Relaxed point defects in NaScCu2Si2Se6 (C2)

Each is one defect in a periodic cell, named by the atoms that it adds and removes. Nearby atoms may have rearranged, and its site needn't be the most stable one. Unless it was free, the lattice is the bulk crystal's, which may come from another functional.

One interstitial Cu atom (Cu9Na4Sc4Se24Si8, charge -2, atomic moments summing to 0.6 μB), loosely relaxed in r2SCAN+rVV10:
49
Lattice="5.5528 -5.6627 -7.7193 5.5528 5.6627 -7.7193 7.5557 -5.6627 7.5583" pbc="T T T"
Si 11.034 0.003 -14.214
Na 9.331 1.788 -11.336
Se 7.5 -1.356 -10.11
Se 11.148 -3.713 -9.825
Se 11.088 -0.075 -9.675
Cu 15.366 -3.879 -9.189
Cu 8.801 -3.259 -9.153
Se 7.626 2.004 -9.034
Si 9.225 -0.973 -8.657
Sc 5.95 -1.893 -7.825
Sc 11.891 -1.838 -7.749
Cu 8.149 -4.646 -7.227
Cu 9.142 -2.536 -6.897
Si 12.065 -5.627 -6.774
Cu 15.429 -3.732 -6.594
Si 8.921 0.089 -6.631
Cu 5.74 1.903 -6.502
Se 16.398 -5.843 -6.059
Se 13.095 -3.723 -6.077
Se 9.895 2.076 -6.043
Se 9.944 -5.69 -5.934
Se 6.469 -3.762 -5.753
Se 6.781 -0.149 -5.845
Se 6.759 3.933 -5.788
Se 10.383 -1.279 -5.392
Na 10.953 -3.755 -4.028
Na 7.839 1.956 -3.957
Se 11.983 -5.853 -2.081
Se 8.861 -3.802 -1.971
Se 11.825 -1.686 -2.01
Se 8.648 -0.215 -2.036
Se 12.139 -9.337 -1.929
Se 5.22 -1.796 -1.924
Se 8.563 -7.559 -1.801
Se 2.187 0.11 -1.725
Cu 12.855 -3.731 -1.478
Cu 6.557 -3.664 -1.416
Si 9.85 -5.759 -1.299
Si 6.472 0.012 -1.346
Sc 9.821 -1.913 -0.213
Sc 3.191 -1.858 -0.02
Si 9.957 -5.706 0.969
Cu 6.665 -3.846 1.199
Se 11.241 -7.495 1.55
Se 10.935 -3.734 1.556
Se 7.764 -1.784 1.57
Se 7.828 -5.833 1.785
Na 8.733 -3.701 3.651
Si 7.523 -5.61 6.485

One interstitial Si atom (Cu8Na4Sc4Se24Si9, charge +2), loosely relaxed in r2SCAN+rVV10:
49
Lattice="5.5528 -5.6627 -7.7193 5.5528 5.6627 -7.7193 7.5557 -5.6627 7.5583" pbc="T T T"
Si 10.964 0.084 -14.316
Se 7.815 1.978 -9.706
Se 11.265 -3.595 -9.63
Se 11.006 -0.057 -9.63
Se 7.681 -1.766 -9.315
Cu 15.412 -3.648 -9.174
Si 8.877 0.169 -8.897
Si 8.828 -3.121 -7.753
Sc 12.294 -1.75 -7.799
Cu 8.085 -5.064 -6.852
Si 12.18 -5.631 -6.649
Si 8.774 0.16 -6.62
Cu 15.347 -3.696 -6.511
Cu 5.621 1.975 -6.482
Se 9.978 -1.772 -6.194
Se 6.782 4.006 -5.971
Se 10.063 -6.027 -5.867
Se 16.424 -5.739 -5.929
Se 6.428 -3.618 -5.92
Se 13.04 -3.647 -5.934
Se 6.65 -0.07 -5.876
Se 9.85 1.969 -5.83
Na 10.757 -3.698 -4.05
Na 7.695 2.034 -3.966
Na 4.433 -3.636 -3.853
Se 11.961 -5.719 -2.063
Se 12.171 -9.288 -2.031
Se 8.633 -7.344 -1.959
Se 11.81 -1.75 -2
Se 8.816 -0.052 -2.005
Se 8.791 -3.612 -1.906
Se 5.334 -1.629 -1.871
Se 2.037 -0.351 -1.93
Cu 13.067 -3.695 -1.549
Si 9.827 -5.538 -1.263
Cu 6.476 -3.664 -1.33
Si 6.706 0.105 -1.215
Cu 4.028 0.647 -1.025
Sc 12.924 -7.411 -0.158
Sc 3.294 -2.044 -0.053
Sc 9.842 -1.808 -0.119
Si 9.829 -5.556 1.028
Cu 6.596 -3.725 1.293
Se 11.016 -7.381 1.691
Se 10.87 -3.634 1.669
Se 7.845 -1.766 1.723
Se 7.703 -5.74 1.843
Na 8.903 -3.664 3.806
Si 7.466 -5.618 6.394

One interstitial Si atom (Cu8Na4Sc4Se24Si9, charge +4), loosely relaxed in r2SCAN+rVV10:
49
Lattice="5.5528 -5.6627 -7.7193 5.5528 5.6627 -7.7193 7.5557 -5.6627 7.5583" pbc="T T T"
Si 10.939 0.095 -14.417
Se 7.78 1.899 -9.649
Se 11.179 -3.497 -9.422
Se 11.076 0.089 -9.446
Se 7.767 -1.851 -9.316
Cu 15.462 -3.643 -9.181
Si 8.909 0.137 -8.814
Si 8.716 -3.208 -7.696
Sc 12.329 -1.702 -7.59
Cu 8.113 -5.26 -6.823
Si 12.242 -5.626 -6.637
Cu 5.648 1.997 -6.61
Cu 15.34 -3.674 -6.532
Si 8.722 0.096 -6.544
Se 9.873 -1.928 -6.155
Se 6.568 -3.589 -6.114
Se 16.45 -5.7 -5.951
Se 6.809 4.066 -6.018
Se 10.12 -6.078 -5.883
Se 6.584 -0.047 -5.86
Se 13.079 -3.683 -5.818
Se 9.854 1.873 -5.752
Na 10.698 -3.766 -4.045
Na 7.591 2.112 -3.937
Na 4.441 -3.663 -3.833
Se 12.182 -9.246 -2.132
Se 11.873 -5.725 -2.136
Se 11.811 -1.71 -2.143
Se 8.812 0.003 -2.071
Se 8.571 -7.392 -1.852
Se 8.751 -3.607 -1.926
Se 5.282 -1.445 -1.936
Se 2.029 -0.371 -1.928
Cu 12.976 -3.695 -1.638
Si 9.754 -5.54 -1.246
Cu 6.457 -3.443 -1.18
Si 6.754 0.191 -1.192
Cu 3.997 0.606 -1.106
Sc 12.894 -7.342 -0.277
Sc 9.872 -1.802 -0.208
Sc 3.375 -2.164 -0.05
Si 9.878 -5.551 1.046
Cu 6.6 -3.848 1.339
Se 10.922 -3.597 1.604
Se 7.839 -1.846 1.605
Se 11.079 -7.406 1.652
Se 7.805 -5.772 2.028
Na 8.958 -3.562 3.741
Si 7.435 -5.578 6.296

One interstitial Si atom (Cu8Na4Sc4Se24Si9, charge -2), loosely relaxed in r2SCAN+rVV10:
49
Lattice="5.5528 -5.6627 -7.7193 5.5528 5.6627 -7.7193 7.5557 -5.6627 7.5583" pbc="T T T"
Se 12.421 -1.536 -13.288
Se 8.014 1.759 -10.032
Se 11.186 -0.303 -9.786
Se 11.118 -3.816 -9.624
Se 7.699 -1.907 -9.609
Cu 15.476 -3.958 -9.072
Cu 8.814 -3.932 -9.132
Si 9.015 -0.104 -9.071
Si 6.802 1.229 -7.986
Sc 12.029 -1.941 -7.765
Sc 5.774 -1.372 -7.756
Si 8.647 0.286 -6.818
Si 12.078 -5.679 -6.61
Si 5.622 -5.568 -6.544
Cu 8.998 -3.756 -6.508
Cu 15.428 -3.753 -6.473
Se 6.643 -3.573 -6.096
Se 10.018 -1.677 -6.12
Se 16.565 -5.763 -5.979
Se 13.096 -3.738 -5.973
Cu 5.789 2.05 -6.047
Se 9.957 1.959 -5.958
Se 9.931 -5.831 -5.916
Se 6.797 -0.151 -5.391
Na 4.797 -3.592 -3.971
Na 10.869 -3.563 -4.039
Na 7.946 1.981 -3.843
Se 11.834 -5.701 -2.19
Se 11.789 -1.709 -1.954
Se 8.647 -0.218 -1.966
Se 12.197 -9.31 -1.902
Se 8.776 -3.747 -1.917
Se 2.125 -0.292 -1.873
Se 8.63 -7.637 -1.725
Se 5.231 -1.896 -1.712
Cu 6.488 -3.865 -1.397
Si 9.769 -5.718 -1.323
Si 6.503 -0.081 -1.172
Cu 12.188 -3.711 -0.673
Sc 9.822 -1.816 -0.144
Sc 2.977 -2.24 -0.003
Si 9.852 -5.697 0.96
Cu 6.713 -3.79 1.219
Se 10.877 -3.707 1.522
Se 11.161 -7.434 1.559
Se 7.846 -1.774 1.74
Se 7.729 -5.848 1.777
Na 8.691 -3.793 3.72
Si 7.562 -5.632 6.446

One interstitial Si atom (Cu8Na4Sc4Se24Si9, charge -4), loosely relaxed in r2SCAN+rVV10:
49
Lattice="5.5528 -5.6627 -7.7193 5.5528 5.6627 -7.7193 7.5557 -5.6627 7.5583" pbc="T T T"
Na 9.476 1.631 -11.612
Se 7.645 -1.65 -10.057
Se 11.07 -3.755 -9.83
Se 11.053 -0.069 -9.668
Cu 8.513 -3.849 -9.306
Se 7.864 1.881 -9.268
Cu 15.432 -4.009 -9.035
Si 8.987 -0.308 -8.681
Sc 11.745 -1.853 -7.748
Sc 6.295 -2.126 -7.615
Si 9.057 -2.382 -7.443
Cu 8.436 -4.498 -6.948
Si 6.424 -5.542 -6.793
Si 12.089 -5.585 -6.719
Se 16.471 -5.635 -6.505
Cu 15.333 -3.569 -6.544
Si 8.894 0.291 -6.484
Cu 5.397 1.848 -6.409
Se 13.007 -3.637 -5.994
Se 6.691 -0.037 -5.863
Se 6.667 3.75 -5.859
Se 10.037 -5.782 -5.766
Se 10.132 -1.373 -5.473
Se 6.406 -3.739 -5.392
Na 10.991 -3.784 -3.912
Na 7.83 2.06 -3.849
Se 2.07 -0.294 -2.417
Se 8.613 -0.236 -2.107
Se 12.03 -5.908 -1.963
Se 12.212 -9.374 -1.866
Se 8.902 -3.826 -1.933
Se 11.889 -1.83 -1.921
Se 5.245 -1.807 -1.797
Se 8.632 -7.624 -1.644
Cu 13.084 -3.841 -1.5
Cu 6.596 -3.696 -1.455
Si 6.48 0.033 -1.308
Si 9.892 -5.762 -1.205
Sc 9.851 -1.787 -0.153
Sc 3.083 -1.584 -0.013
Si 9.859 -5.681 1.072
Cu 6.56 -3.729 1.178
Se 7.781 -1.727 1.6
Se 11.181 -7.397 1.738
Se 7.635 -5.78 1.684
Se 10.698 -3.66 1.718
Se 4.298 -3.392 1.806
Na 8.436 -3.735 3.622
Si 7.666 -5.697 6.325

One interstitial Si atom (Cu8Na4Sc4Se24Si9, charge +3, atomic moments summing to 0.8 μB), loosely relaxed in r2SCAN+rVV10:
49
Lattice="5.5528 -5.6627 -7.7193 5.5528 5.6627 -7.7193 7.5557 -5.6627 7.5583" pbc="T T T"
Si 10.939 0.11 -14.331
Se 7.796 1.93 -9.699
Se 11.039 -0.013 -9.603
Se 11.207 -3.56 -9.533
Se 7.735 -1.837 -9.331
Cu 15.412 -3.633 -9.166
Si 8.9 0.14 -8.898
Si 8.828 -3.177 -7.765
Sc 12.315 -1.719 -7.735
Cu 8.086 -5.14 -6.826
Si 12.215 -5.617 -6.632
Si 8.757 0.129 -6.624
Cu 15.35 -3.69 -6.505
Cu 5.632 2.021 -6.528
Se 9.934 -1.846 -6.203
Se 6.482 -3.588 -6.003
Se 6.803 4.064 -5.965
Se 10.087 -6.039 -5.887
Se 16.429 -5.724 -5.902
Se 13.056 -3.639 -5.897
Se 6.627 -0.037 -5.899
Se 9.868 1.92 -5.836
Na 10.746 -3.701 -4.035
Na 7.678 2.046 -3.956
Na 4.447 -3.623 -3.854
Se 12.156 -9.274 -2.066
Se 11.925 -5.721 -2.112
Se 11.799 -1.74 -2.019
Se 8.812 -0.026 -2.02
Se 8.604 -7.348 -1.941
Se 8.773 -3.598 -1.893
Se 5.306 -1.555 -1.89
Se 2.007 -0.365 -1.908
Cu 13.03 -3.702 -1.573
Si 9.802 -5.535 -1.263
Cu 6.459 -3.596 -1.283
Si 6.728 0.133 -1.193
Cu 4.03 0.555 -1.052
Sc 12.913 -7.379 -0.223
Sc 3.294 -2.106 -0.055
Sc 9.843 -1.803 -0.119
Si 9.854 -5.556 1.03
Cu 6.63 -3.747 1.31
Se 11.05 -7.39 1.667
Se 10.889 -3.622 1.659
Se 7.852 -1.77 1.732
Se 7.742 -5.751 1.902
Na 8.898 -3.677 3.784
Si 7.428 -5.598 6.382

One interstitial Si atom (Cu8Na4Sc4Se24Si9, charge +1, atomic moments summing to 0.6 μB), loosely relaxed in r2SCAN+rVV10:
49
Lattice="5.5528 -5.6627 -7.7193 5.5528 5.6627 -7.7193 7.5557 -5.6627 7.5583" pbc="T T T"
Si 10.992 -0.012 -14.21
Se 11.423 -3.613 -10.019
Se 10.958 0.006 -9.657
Se 7.775 2.04 -9.678
Se 7.749 -1.756 -9.293
Cu 15.34 -3.643 -9.079
Si 8.834 0.222 -8.889
Si 9.33 -2.914 -7.925
Sc 12.061 -1.791 -7.887
Sc 5.484 -1.806 -7.575
Cu 8.278 -4.79 -7.265
Si 12.049 -5.618 -6.765
Si 8.787 0.189 -6.602
Cu 15.305 -3.821 -6.448
Cu 5.498 1.864 -6.297
Se 12.962 -3.671 -6.031
Se 9.977 -1.642 -5.971
Se 9.902 2.047 -5.971
Se 6.726 3.84 -5.964
Se 9.942 -5.931 -5.921
Se 6.571 -3.781 -5.916
Se 16.435 -5.831 -5.825
Se 6.689 -0.106 -5.771
Na 10.831 -3.798 -3.993
Na 8.054 2.026 -3.965
Na 4.44 -3.654 -3.89
Se 11.786 -1.739 -1.975
Se 5.289 -1.61 -1.969
Se 12.112 -9.265 -1.894
Se 8.596 -7.329 -1.918
Se 12 -5.717 -1.876
Se 8.827 -3.637 -1.86
Se 8.851 -0.094 -1.909
Se 1.965 -0.239 -1.808
Cu 4.108 0.746 -1.502
Cu 13.049 -3.651 -1.383
Cu 6.488 -3.622 -1.384
Si 6.672 0.123 -1.341
Si 9.82 -5.576 -1.179
Sc 3.239 -1.927 -0.054
Sc 9.863 -1.858 -0.042
Si 9.767 -5.643 1.102
Cu 6.66 -3.778 1.21
Se 7.753 -1.734 1.635
Se 10.99 -7.485 1.686
Se 7.628 -5.826 1.836
Se 10.758 -3.724 1.809
Na 8.652 -3.597 3.802
Si 7.375 -5.606 6.504

One interstitial Si atom (Cu8Na4Sc4Se24Si9, charge -1, atomic moments summing to 0.6 μB), relaxed in r2SCAN+rVV10:
49
Lattice="5.5528 -5.6627 -7.7193 5.5528 5.6627 -7.7193 7.5557 -5.6627 7.5583" pbc="T T T"
Se 12.451 -1.496 -13.291
Se 8.034 1.816 -10.016
Se 11.132 -3.777 -9.595
Se 7.715 -1.945 -9.624
Se 11.069 -0.234 -9.583
Cu 8.835 -3.971 -9.133
Cu 15.415 -3.839 -9.093
Si 8.838 -0.086 -8.968
Si 6.696 1.107 -8.128
Sc 12.128 -1.928 -7.762
Sc 5.748 -1.517 -7.83
Si 12.09 -5.693 -6.606
Si 5.603 -5.571 -6.558
Si 8.811 0.062 -6.643
Cu 8.976 -3.812 -6.503
Cu 15.425 -3.767 -6.467
Cu 5.947 2.122 -6.245
Se 6.642 -3.582 -6.119
Se 10.101 -1.777 -6.051
Se 9.915 1.926 -5.958
Se 9.943 -5.872 -5.907
Se 16.571 -5.768 -5.941
Se 13.106 -3.759 -5.946
Se 6.815 -0.18 -5.51
Na 10.87 -3.645 -4.003
Na 4.858 -3.628 -3.947
Na 7.859 1.947 -3.845
Se 11.852 -5.672 -2.165
Se 11.741 -1.663 -2.004
Se 12.166 -9.301 -1.924
Se 8.763 -3.696 -1.907
Se 2.096 -0.288 -1.896
Se 8.658 -0.165 -1.945
Se 8.596 -7.531 -1.842
Se 5.224 -1.842 -1.731
Si 9.759 -5.659 -1.319
Cu 6.477 -3.805 -1.343
Si 6.513 -0.05 -1.165
Cu 12.131 -3.637 -0.72
Sc 9.821 -1.784 -0.122
Sc 2.99 -2.157 -0.007
Si 9.892 -5.688 0.962
Cu 6.686 -3.829 1.266
Se 11.176 -7.454 1.537
Se 10.957 -3.704 1.503
Se 7.835 -1.804 1.735
Se 7.78 -5.857 1.81
Na 8.7 -3.787 3.703
Si 7.532 -5.625 6.431

One interstitial Si atom (Cu8Na4Sc4Se24Si9, charge -3, atomic moments summing to 0.6 μB), relaxed in r2SCAN+rVV10:
49
Lattice="5.5528 -5.6627 -7.7193 5.5528 5.6627 -7.7193 7.5557 -5.6627 7.5583" pbc="T T T"
Si 11.129 0.011 -14.219
Se 7.66 -1.613 -10.123
Se 11.093 -3.742 -9.892
Se 11.062 -0.02 -9.666
Cu 8.581 -3.764 -9.366
Se 7.862 1.865 -9.25
Cu 15.397 -3.818 -9.169
Si 8.997 -0.299 -8.694
Sc 11.75 -1.862 -7.801
Sc 6.305 -2.081 -7.69
Si 9.07 -2.37 -7.497
Cu 8.267 -4.446 -7.032
Si 12.047 -5.576 -6.771
Cu 15.419 -3.73 -6.549
Si 8.921 0.253 -6.48
Cu 5.49 1.891 -6.314
Se 16.456 -5.84 -6.099
Se 13.069 -3.665 -6.088
Se 9.95 -5.719 -5.89
Se 6.717 -0.066 -5.852
Se 6.734 3.837 -5.87
Se 6.458 -3.837 -5.497
Se 10.152 -1.431 -5.496
Na 11.099 -3.8 -3.94
Na 7.788 2.018 -3.902
Na 4.044 -3.752 -3.775
Se 2.083 -0.253 -2.137
Se 12.057 -5.876 -2.003
Se 8.938 -3.787 -1.967
Se 8.69 -0.175 -2.005
Se 5.29 -1.787 -1.867
Se 12.2 -9.353 -1.827
Se 8.571 -7.515 -1.809
Se 11.89 -1.79 -1.849
Cu 6.637 -3.665 -1.451
Cu 13.074 -3.81 -1.434
Si 9.909 -5.753 -1.27
Si 6.502 0.061 -1.347
Sc 9.803 -1.913 -0.156
Sc 3.209 -1.747 -0.006
Si 9.875 -5.736 1.008
Cu 6.596 -3.766 1.176
Se 11.2 -7.486 1.603
Se 7.75 -1.723 1.589
Se 7.679 -5.821 1.682
Se 10.739 -3.741 1.7
Se 4.333 -3.431 1.875
Na 8.464 -3.782 3.633
Si 7.628 -5.648 6.472

One interstitial Se atom (Cu8Na4Sc4Se25Si8, charge +2), relaxed in r2SCAN+rVV10:
49
Lattice="5.5528 -5.6627 -7.7193 5.5528 5.6627 -7.7193 7.5557 -5.6627 7.5583" pbc="T T T"
Si 11.022 -0.175 -13.97
Se 7.503 -1.683 -9.871
Se 10.939 -0.184 -9.73
Se 7.788 1.988 -9.53
Se 10.95 -3.751 -9.354
Cu 8.549 -3.784 -9.296
Cu 15.28 -3.564 -8.99
Si 8.797 0.003 -9.019
Sc 12.137 -1.863 -7.806
Cu 9.708 -3.608 -7.07
Se 7.337 -3.29 -7.145
Si 8.796 0.012 -6.714
Si 12.035 -5.701 -6.46
Cu 15.278 -4.132 -6.493
Cu 5.469 1.746 -6.53
Se 6.622 -0.242 -5.957
Se 9.776 1.938 -5.968
Se 13.034 -3.734 -5.86
Se 10.205 -1.589 -5.921
Se 6.735 3.616 -5.944
Se 9.858 -5.723 -5.841
Se 16.44 -6.025 -5.668
Se 6.675 -4.278 -5.041
Na 10.757 -3.467 -3.902
Na 4.139 -3.394 -3.919
Na 7.671 1.8 -3.842
Se 11.821 -5.699 -2.297
Se 8.473 -7.364 -2.051
Se 12.019 -9.44 -1.92
Se 8.724 -3.595 -1.823
Se 5.278 -1.744 -1.815
Se 1.981 -0.25 -1.822
Se 8.701 -0.02 -1.677
Se 11.794 -1.777 -1.65
Cu 6.391 -3.797 -1.478
Cu 13.024 -3.807 -1.541
Si 9.714 -5.585 -1.378
Si 6.514 -0.021 -1.016
Sc 12.993 -7.28 -0.506
Sc 3.275 -1.863 0.022
Sc 9.746 -1.924 0.116
Si 9.821 -5.777 0.906
Cu 6.525 -3.801 1.155
Se 10.974 -7.722 1.257
Se 7.68 -5.835 1.672
Se 10.792 -3.941 1.785
Se 7.696 -1.866 1.88
Na 8.472 -3.987 3.72
Si 7.475 -5.615 6.699

One interstitial Se atom (Cu8Na4Sc4Se25Si8, charge +4), loosely relaxed in r2SCAN+rVV10:
49
Lattice="5.5528 -5.6627 -7.7193 5.5528 5.6627 -7.7193 7.5557 -5.6627 7.5583" pbc="T T T"
Si 11.072 -0.12 -14.163
Se 11.02 -3.569 -9.662
Se 7.68 -1.62 -9.579
Cu 15.382 -3.816 -9.448
Se 11.092 0.241 -9.259
Se 7.692 2.046 -9.236
Cu 8.732 -3.609 -8.961
Si 8.808 0.151 -8.703
Sc 5.658 -1.911 -7.76
Sc 12.238 -1.916 -7.806
Cu 15.566 -3.893 -6.856
Si 12.077 -5.744 -6.758
Si 8.953 -0.012 -6.441
Cu 5.625 1.829 -6.276
Se 13.281 -3.878 -6.199
Cu 8.813 -3.752 -6.238
Se 10.216 -1.861 -6.031
Se 16.463 -5.893 -5.911
Se 6.487 -3.772 -5.839
Se 9.939 1.908 -5.781
Se 6.809 3.822 -5.765
Se 10.036 -5.78 -5.746
Se 6.78 -0.281 -5.646
Na 11.405 -3.66 -4.021
Na 3.867 -3.687 -3.865
Na 7.613 1.917 -3.909
Se 7.824 -2.14 -3.768
Se 8.552 -7.515 -2.071
Se 12.075 -5.885 -2.08
Se 8.525 -0.247 -2.083
Cu 6.66 -3.287 -1.954
Se 4.976 -1.624 -1.997
Se 12.17 -9.426 -1.912
Se 8.99 -3.788 -1.914
Se 11.88 -1.757 -1.908
Se 2.223 -0.049 -1.655
Si 9.926 -5.87 -1.404
Cu 12.902 -3.816 -1.252
Si 6.31 0.095 -1.304
Sc 9.913 -1.899 -0.062
Sc 3.292 -1.831 0.213
Cu 6.362 -4.063 0.461
Si 9.836 -5.71 0.911
Se 7.6 -2.08 1.337
Se 11.091 -7.519 1.477
Se 10.874 -3.817 1.611
Se 7.724 -5.813 1.69
Na 8.668 -3.645 3.661
Si 7.599 -5.679 6.532

One interstitial Se atom (Cu8Na4Sc4Se25Si8, charge -2), relaxed in r2SCAN+rVV10:
49
Lattice="5.5528 -5.6627 -7.7193 5.5528 5.6627 -7.7193 7.5557 -5.6627 7.5583" pbc="T T T"
Si 11.239 -0.147 -14.095
Se 11.156 -3.785 -9.653
Se 10.975 -0.094 -9.664
Se 7.94 2.144 -9.669
Se 7.604 -1.632 -9.624
Cu 15.405 -3.816 -9.171
Si 8.795 0.186 -8.976
Cu 8.999 -3.253 -8.467
Sc 12.103 -1.913 -7.938
Sc 5.581 -1.785 -7.727
Se 6.175 3.069 -6.885
Si 12.376 -5.654 -6.663
Si 8.812 -0.004 -6.683
Cu 15.586 -3.901 -6.523
Se 9.887 -2.049 -6.378
Cu 8.547 -4.317 -6.233
Se 13.273 -3.664 -6.073
Se 6.29 -3.5 -5.957
Se 16.586 -5.934 -5.899
Se 6.726 -0.255 -5.789
Se 9.82 1.84 -5.783
Se 10.378 -5.848 -5.671
Se 7.482 -6.263 -4.992
Na 7.275 2.242 -4.262
Na 11.076 -3.526 -4.054
Na 4.49 -3.526 -3.828
Se 11.956 -1.403 -2.249
Se 8.667 -7.484 -1.954
Se 8.909 -3.671 -1.983
Se 8.778 -0.188 -2.003
Se 12.185 -9.272 -1.872
Se 12.029 -5.588 -1.853
Se 5.295 -1.814 -1.588
Cu 13.076 -3.359 -1.538
Cu 6.603 -3.766 -1.405
Se 2.369 0.217 -1.41
Si 9.799 -5.632 -1.278
Si 6.64 -0.027 -1.207
Sc 10.116 -1.893 -0.202
Cu 12.661 -4.738 0.437
Sc 3.13 -1.753 0.433
Si 9.679 -5.712 1.001
Cu 6.545 -3.693 1.213
Se 11.011 -7.455 1.607
Se 8.014 -1.857 1.57
Se 7.512 -5.831 1.688
Se 10.744 -3.862 1.721
Na 8.736 -3.753 3.808
Si 7.675 -5.511 6.62

One interstitial Se atom (Cu8Na4Sc4Se25Si8, charge -4), loosely relaxed in r2SCAN+rVV10:
49
Lattice="5.5528 -5.6627 -7.7193 5.5528 5.6627 -7.7193 7.5557 -5.6627 7.5583" pbc="T T T"
Si 11.186 0.027 -14.196
Se 10.767 -0.182 -9.828
Se 7.743 2.299 -9.8
Se 11.148 -3.841 -9.745
Si 8.504 0.188 -9.27
Cu 15.398 -3.677 -9.145
Se 8.41 -2.577 -8.263
Cu 9.365 -4.759 -8.218
Sc 5.933 -1.706 -7.952
Sc 10.906 -1.937 -7.496
Si 9.005 -0.144 -7.029
Si 12.213 -5.654 -6.749
Cu 15.416 -3.791 -6.536
Cu 5.661 1.796 -6.394
Se 9.922 1.955 -6.284
Se 10.005 -5.788 -6.084
Se 13.082 -3.691 -6.097
Cu 8.913 -3.535 -6.058
Se 16.55 -5.847 -6.007
Se 6.864 3.817 -6.012
Se 6.901 -0.152 -5.931
Se 6.516 -3.761 -5.629
Se 10.063 -1.776 -5
Na 8.031 1.882 -4.025
Na 11.222 -3.956 -3.915
Na 4.327 -3.681 -3.904
Se 14.54 -6.566 -2.971
Se 5.412 -1.79 -1.986
Se 12.196 -9.32 -1.913
Se 11.808 -5.718 -1.859
Se 11.891 -1.694 -1.867
Se 2.165 -0.131 -1.902
Se 8.847 -0.148 -1.927
Se 8.448 -7.479 -1.829
Se 8.692 -3.749 -1.768
Cu 6.325 -3.898 -1.394
Cu 13.061 -3.706 -1.432
Si 6.661 -0.001 -1.31
Si 9.631 -5.71 -1.125
Sc 3.352 -1.916 -0.184
Sc 9.877 -1.916 -0.101
Si 9.784 -5.753 1.145
Cu 6.715 -3.914 1.209
Se 11.201 -7.506 1.511
Se 7.817 -1.84 1.612
Se 10.89 -3.787 1.661
Se 7.744 -5.843 2.102
Na 9.021 -3.597 3.907
Si 7.616 -5.586 6.515

One interstitial Se atom (Cu8Na4Sc4Se25Si8, charge +1, atomic moments summing to 0.8 μB), relaxed in r2SCAN+rVV10:
49
Lattice="5.5528 -5.6627 -7.7193 5.5528 5.6627 -7.7193 7.5557 -5.6627 7.5583" pbc="T T T"
Si 11.035 -0.152 -13.983
Se 7.505 -1.706 -9.869
Se 10.927 -0.194 -9.708
Se 7.778 1.956 -9.531
Se 10.961 -3.755 -9.366
Cu 8.555 -3.81 -9.296
Cu 15.273 -3.567 -9.001
Si 8.784 -0.019 -8.995
Sc 12.13 -1.856 -7.792
Se 7.336 -3.28 -7.163
Cu 9.724 -3.622 -7.084
Si 8.789 -0.01 -6.696
Si 12.034 -5.708 -6.478
Cu 15.284 -4.098 -6.507
Cu 5.471 1.735 -6.487
Se 9.768 1.928 -5.991
Se 6.73 3.633 -5.95
Se 9.858 -5.737 -5.857
Se 13.032 -3.747 -5.874
Se 10.211 -1.604 -5.911
Se 6.63 -0.234 -5.92
Se 16.443 -5.996 -5.695
Se 6.647 -4.244 -5.049
Na 10.772 -3.474 -3.899
Na 4.124 -3.41 -3.906
Na 7.674 1.817 -3.855
Se 11.826 -5.698 -2.289
Se 8.475 -7.357 -2.042
Se 12.025 -9.414 -1.925
Se 1.971 -0.27 -1.865
Se 8.728 -3.595 -1.828
Se 5.277 -1.762 -1.813
Se 8.692 -0.03 -1.701
Se 11.791 -1.764 -1.643
Cu 13.011 -3.798 -1.522
Si 9.724 -5.582 -1.366
Cu 6.395 -3.812 -1.447
Si 6.512 -0.026 -1.035
Sc 13.002 -7.273 -0.487
Sc 3.248 -1.871 0.003
Sc 9.746 -1.906 0.103
Si 9.826 -5.758 0.911
Cu 6.534 -3.83 1.184
Se 10.99 -7.695 1.286
Se 7.698 -5.863 1.696
Se 10.78 -3.904 1.779
Se 7.694 -1.868 1.863
Na 8.48 -3.971 3.713
Si 7.482 -5.595 6.684

One interstitial Se atom (Cu8Na4Sc4Se25Si8, charge +3, atomic moments summing to 0.8 μB), loosely relaxed in r2SCAN+rVV10:
49
Lattice="5.5528 -5.6627 -7.7193 5.5528 5.6627 -7.7193 7.5557 -5.6627 7.5583" pbc="T T T"
Si 11.056 -0.066 -14.166
Se 11.025 -3.569 -9.693
Se 7.672 -1.606 -9.639
Cu 15.398 -3.729 -9.369
Se 11.103 0.228 -9.323
Se 7.735 2.069 -9.282
Cu 8.732 -3.59 -8.968
Si 8.824 0.151 -8.771
Sc 5.655 -1.935 -7.792
Sc 12.208 -1.898 -7.82
Cu 15.524 -3.877 -6.771
Si 12.086 -5.761 -6.72
Si 8.946 -0.046 -6.512
Cu 8.83 -3.981 -6.404
Cu 5.61 1.886 -6.288
Se 13.236 -3.863 -6.168
Se 10.119 -1.966 -6.165
Se 16.453 -5.884 -5.907
Se 6.524 -3.751 -5.863
Se 9.938 1.85 -5.795
Se 10.068 -5.873 -5.669
Se 6.765 -0.233 -5.718
Se 6.781 3.865 -5.734
Na 11.289 -3.608 -4.033
Na 4.038 -3.665 -3.85
Na 7.657 1.936 -3.927
Se 7.748 -1.939 -3.728
Se 8.55 -7.478 -2.063
Se 12.067 -5.873 -2.051
Se 8.49 -0.212 -2.074
Se 12.162 -9.435 -1.953
Se 9.053 -3.767 -1.959
Cu 6.731 -3.257 -1.876
Se 11.894 -1.772 -1.895
Se 4.982 -1.645 -1.886
Se 2.209 -0.039 -1.628
Si 9.917 -5.83 -1.356
Cu 12.968 -3.82 -1.289
Si 6.274 0.112 -1.258
Sc 9.946 -1.961 -0.043
Sc 3.267 -1.838 0.255
Cu 6.374 -4.145 0.487
Si 9.837 -5.751 0.945
Se 7.626 -2.097 1.304
Se 11.119 -7.537 1.508
Se 7.714 -5.856 1.722
Se 10.856 -3.845 1.668
Na 8.632 -3.657 3.644
Si 7.586 -5.671 6.543
